Relaxed surfaces of ScCrCoO4 (Imma)

Miller indices refer to the conventional cell with roughly a = 6.1 Å, b = 6.0 Å, c = 8.5 Å. A slab's termination, or an adsorbate's site, needn't be the most stable one. Unless it was free, the lattice is the bulk crystal's, which may come from another functional.

A (110) slab with CO added as an adsorbate (1 C, 8 Co, 8 Cr, 33 O and 8 Sc atoms), relaxed in r2SCAN with the first 29 atoms held:
58
Lattice="8.4627 0 0 0 8.5318 0 0 0 23.4281" pbc="T T F"
O 2.268 8.471 7.132
O 0.109 2.122 7.241
Co 2.372 2.284 7.165
O 6.561 4.015 7.211
Sc 6.475 2.007 7.308
O 1.995 4.199 7.251
Sc 2.101 6.403 7.269
O 4.135 6.446 7.322
O 4.273 1.867 7.377
Cr 8.444 4.11 7.45
Cr 4.211 8.353 7.433
O 6.138 8.525 7.36
O 0.107 6.037 7.487
Co 5.354 5.183 8.168
Co 0.969 0.741 8.399
O 6.286 1.864 9.329
O 2.031 6.225 9.298
Sc 6.368 8.261 9.336
O 4.262 8.5 9.343
O 2.273 2.049 9.352
Cr 4.293 1.981 9.38
O 0.097 4.174 9.357
Sc 2.237 4.168 9.393
Cr 0.042 6.175 9.425
O 4.286 3.971 9.464
O 6.509 6.205 9.489
O 8.439 8.154 9.579
Co 7.441 2.969 10.453
Co 3.209 7.258 10.475
O 4.239 2.045 11.368
O 2.278 4.016 11.444
Cr 4.287 4.039 11.504
O 0.057 6.252 11.465
O 6.497 8.199 11.512
Cr 0.032 8.252 11.55
O 0.043 1.731 11.568
Sc 2.167 1.943 11.588
O 6.267 4.031 11.614
O 4.318 6.046 11.561
Sc 6.46 6.115 11.554
O 2.037 8.354 11.595
Co 5.262 0.876 12.583
Co 1.125 5.04 12.738
O 4.336 4.199 13.434
Cr 8.435 1.884 13.471
Cr 4.201 6.13 13.46
O 0.031 8.381 13.527
O 1.9 1.7 13.559
O 8.401 3.799 13.555
Sc 6.332 3.869 13.639
O 6.2 6.035 13.65
O 4.261 8.085 13.649
Sc 2.192 8.218 13.615
O 2.313 6.174 13.675
O 6.513 1.83 13.753
Co 6.679 7.9 14.197
C 6.632 8.038 15.995
O 6.634 8.102 17.139

A (110) slab with CO added as an adsorbate (1 C, 8 Co, 8 Cr, 33 O and 8 Sc atoms), relaxed in r2SCAN with the first 29 atoms held:
58
Lattice="8.4627 0 0 0 8.5318 0 0 0 23.4281" pbc="T T F"
O 2.268 8.471 7.132
O 0.109 2.122 7.241
Co 2.372 2.284 7.165
O 6.561 4.015 7.211
Sc 6.475 2.007 7.308
O 1.995 4.199 7.251
Sc 2.101 6.403 7.269
O 4.135 6.446 7.322
O 4.273 1.867 7.377
Cr 8.444 4.11 7.45
Cr 4.211 8.353 7.433
O 6.138 8.525 7.36
O 0.107 6.037 7.487
Co 5.354 5.183 8.168
Co 0.969 0.741 8.399
O 6.286 1.864 9.329
O 2.031 6.225 9.298
Sc 6.368 8.261 9.336
O 4.262 8.5 9.343
O 2.273 2.049 9.352
Cr 4.293 1.981 9.38
O 0.097 4.174 9.357
Sc 2.237 4.168 9.393
Cr 0.042 6.175 9.425
O 4.286 3.971 9.464
O 6.509 6.205 9.489
O 8.439 8.154 9.579
Co 7.441 2.969 10.453
Co 3.209 7.258 10.475
O 4.192 2.074 11.346
O 2.273 4.027 11.437
Cr 4.266 4.049 11.498
Sc 6.47 6.059 11.53
O 0.053 6.261 11.464
O 0.02 1.735 11.625
Sc 2.102 1.972 11.585
O 6.254 4.003 11.616
O 4.329 6.052 11.57
O 6.502 8.177 11.577
Cr 0.055 8.262 11.554
O 2.05 8.366 11.589
Co 5.2 0.951 12.503
Co 1.124 5.049 12.752
O 4.337 4.185 13.44
Cr 4.221 6.109 13.476
O 1.943 1.695 13.566
Cr 0 1.855 13.619
Sc 6.327 3.809 13.632
O 8.367 3.789 13.584
Sc 2.261 8.208 13.597
O 0.046 8.353 13.556
O 6.23 6.021 13.674
O 2.336 6.204 13.718
O 4.351 8.099 13.678
O 6.482 1.746 13.782
Co 6.597 7.941 13.758
C 0.231 2.06 15.643
O 0.444 2.292 16.729

A (110) slab with CO added as an adsorbate (1 C, 8 Co, 8 Cr, 33 O and 8 Sc atoms), relaxed in r2SCAN with the first 29 atoms held:
58
Lattice="8.4627 0 0 0 8.5318 0 0 0 23.4281" pbc="T T F"
O 2.268 8.471 7.132
O 0.109 2.122 7.241
Co 2.372 2.284 7.165
O 6.561 4.015 7.211
Sc 6.475 2.007 7.308
O 1.995 4.199 7.251
Sc 2.101 6.403 7.269
O 4.135 6.446 7.322
O 4.273 1.867 7.377
Cr 8.444 4.11 7.45
Cr 4.211 8.353 7.433
O 6.138 8.525 7.36
O 0.107 6.037 7.487
Co 5.354 5.183 8.168
Co 0.969 0.741 8.399
O 6.286 1.864 9.329
O 2.031 6.225 9.298
Sc 6.368 8.261 9.336
O 4.262 8.5 9.343
O 2.273 2.049 9.352
Cr 4.293 1.981 9.38
O 0.097 4.174 9.357
Sc 2.237 4.168 9.393
Cr 0.042 6.175 9.425
O 4.286 3.971 9.464
O 6.509 6.205 9.489
O 8.439 8.154 9.579
Co 7.441 2.969 10.453
Co 3.209 7.258 10.475
O 4.207 2.071 11.348
O 2.278 4.022 11.438
Cr 4.28 4.049 11.504
Sc 6.471 6.046 11.534
O 0.057 6.255 11.464
Cr 0.061 8.245 11.547
O 0.031 1.725 11.584
Sc 2.137 1.967 11.589
O 6.265 4 11.635
O 4.331 6.053 11.569
O 6.507 8.175 11.576
O 2.054 8.363 11.598
Co 5.203 0.951 12.519
Co 1.124 5.043 12.757
O 4.334 4.193 13.437
Cr 8.443 1.875 13.492
Cr 4.213 6.12 13.475
O 1.907 1.704 13.568
O 8.369 3.78 13.612
Sc 2.242 8.219 13.615
O 0.044 8.361 13.552
Sc 6.337 3.838 13.705
O 6.225 6.037 13.679
O 2.33 6.211 13.721
O 4.337 8.108 13.685
O 6.498 1.744 13.792
Co 6.606 7.948 13.758
C 5.471 3.292 16.018
O 4.9 2.815 16.862

A (110) slab (8 Co, 8 Cr, 32 O and 8 Sc atoms), relaxed in r2SCAN with the first 29 atoms held:
56
Lattice="8.4627 0 0 0 8.5318 0 0 0 23.4281" pbc="T T F"
O 2.268 8.471 7.132
O 0.109 2.122 7.241
Co 2.372 2.284 7.165
O 6.561 4.015 7.211
Sc 6.475 2.007 7.308
O 1.995 4.199 7.251
Sc 2.101 6.403 7.269
O 4.135 6.446 7.322
O 4.273 1.867 7.377
Cr 8.444 4.11 7.45
Cr 4.211 8.353 7.433
O 6.138 8.525 7.36
O 0.107 6.037 7.487
Co 5.354 5.183 8.168
Co 0.969 0.741 8.399
O 6.286 1.864 9.329
O 2.031 6.225 9.298
Sc 6.368 8.261 9.336
O 4.262 8.5 9.343
O 2.273 2.049 9.352
Cr 4.293 1.981 9.38
O 0.097 4.174 9.357
Sc 2.237 4.168 9.393
Cr 0.042 6.175 9.425
O 4.286 3.971 9.464
O 6.509 6.205 9.489
O 8.439 8.154 9.579
Co 7.441 2.969 10.453
Co 3.209 7.258 10.475
O 4.206 2.073 11.35
O 2.278 4.023 11.44
Cr 4.274 4.051 11.503
Sc 6.468 6.058 11.535
O 0.055 6.255 11.464
Cr 0.062 8.245 11.55
O 0.029 1.725 11.587
Sc 2.136 1.966 11.593
O 6.263 4.001 11.631
O 4.33 6.054 11.571
O 6.505 8.177 11.578
O 2.056 8.363 11.6
Co 5.202 0.954 12.523
Co 1.123 5.043 12.761
O 4.338 4.191 13.442
Cr 8.441 1.875 13.496
Cr 4.214 6.117 13.479
O 1.903 1.703 13.568
O 8.364 3.781 13.606
Sc 2.245 8.22 13.619
O 0.042 8.358 13.551
Sc 6.332 3.824 13.659
O 6.226 6.029 13.678
O 2.331 6.21 13.72
O 4.342 8.106 13.685
O 6.497 1.753 13.796
Co 6.607 7.942 13.767

A (110) slab (8 Co, 8 Cr, 32 O and 8 Sc atoms), relaxed in HSE06+D4 with the first 29 atoms held:
56
Lattice="8.4627 0 0 0 8.5318 0 0 0 23.4281" pbc="T T F"
O 2.268 8.471 7.132
O 0.109 2.122 7.241
Co 2.372 2.284 7.165
O 6.561 4.015 7.211
Sc 6.475 2.007 7.308
O 1.995 4.199 7.251
Sc 2.101 6.403 7.269
O 4.135 6.446 7.322
O 4.273 1.867 7.377
Cr 8.444 4.11 7.45
Cr 4.211 8.353 7.433
O 6.138 8.525 7.36
O 0.107 6.037 7.487
Co 5.354 5.183 8.168
Co 0.969 0.741 8.399
O 6.286 1.864 9.329
O 2.031 6.225 9.298
Sc 6.368 8.261 9.336
O 4.262 8.5 9.343
O 2.273 2.049 9.352
Cr 4.293 1.981 9.38
O 0.097 4.174 9.357
Sc 2.237 4.168 9.393
Cr 0.042 6.175 9.425
O 4.286 3.971 9.464
O 6.509 6.205 9.489
O 8.439 8.154 9.579
Co 7.441 2.969 10.453
Co 3.209 7.258 10.475
O 4.194 2.079 11.331
O 2.285 4.013 11.417
O 0.039 6.265 11.446
Cr 4.275 4.052 11.489
Sc 6.46 6.055 11.512
Cr 0.065 8.246 11.534
O 0.048 1.714 11.57
Sc 2.134 1.963 11.569
O 6.256 4.013 11.616
O 4.343 6.041 11.557
O 6.514 8.171 11.568
O 2.047 8.374 11.585
Co 5.203 0.96 12.494
Co 1.133 5.044 12.746
O 4.348 4.19 13.423
O 1.914 1.707 13.537
Cr 8.455 1.871 13.474
Cr 4.218 6.109 13.46
O 0.063 8.375 13.539
Sc 6.338 3.832 13.631
O 8.355 3.772 13.587
O 6.226 6.021 13.648
O 4.342 8.1 13.648
Sc 2.249 8.23 13.593
O 2.339 6.239 13.702
O 6.507 1.767 13.76
Co 6.626 7.936 13.757

A (110) slab with CO added as an adsorbate (1 C, 8 Co, 8 Cr, 33 O and 8 Sc atoms), relaxed in HSE06+D4 with the first 29 atoms held:
58
Lattice="8.4627 0 0 0 8.5318 0 0 0 23.4281" pbc="T T F"
O 2.268 8.471 7.132
O 0.109 2.122 7.241
Co 2.372 2.284 7.165
O 6.561 4.015 7.211
Sc 6.475 2.007 7.308
O 1.995 4.199 7.251
Sc 2.101 6.403 7.269
O 4.135 6.446 7.322
O 4.273 1.867 7.377
Cr 8.444 4.11 7.45
Cr 4.211 8.353 7.433
O 6.138 8.525 7.36
O 0.107 6.037 7.487
Co 5.354 5.183 8.168
Co 0.969 0.741 8.399
O 6.286 1.864 9.329
O 2.031 6.225 9.298
Sc 6.368 8.261 9.336
O 4.262 8.5 9.343
O 2.273 2.049 9.352
Cr 4.293 1.981 9.38
O 0.097 4.174 9.357
Sc 2.237 4.168 9.393
Cr 0.042 6.175 9.425
O 4.286 3.971 9.464
O 6.509 6.205 9.489
O 8.439 8.154 9.579
Co 7.441 2.969 10.453
Co 3.209 7.258 10.475
O 4.204 2.069 11.341
O 2.288 4.007 11.422
O 0.04 6.265 11.449
Cr 4.281 4.049 11.49
Sc 6.461 6.084 11.522
Cr 0.047 8.246 11.537
O 6.51 8.175 11.533
O 0.048 1.718 11.571
Sc 2.142 1.959 11.569
O 6.26 4.024 11.614
O 4.339 6.042 11.56
O 2.043 8.372 11.588
Co 5.249 0.922 12.473
Co 1.131 5.045 12.741
O 4.349 4.195 13.427
O 1.906 1.699 13.542
Cr 8.45 1.877 13.471
Cr 4.213 6.113 13.458
O 0.033 8.373 13.527
Sc 6.336 3.836 13.618
O 8.356 3.776 13.598
O 6.226 6.031 13.641
Sc 2.247 8.229 13.582
O 2.336 6.238 13.712
O 4.345 8.103 13.654
O 6.503 1.774 13.77
Co 6.648 7.911 14.015
C 6.469 8.226 15.943
O 6.305 8.497 17.021
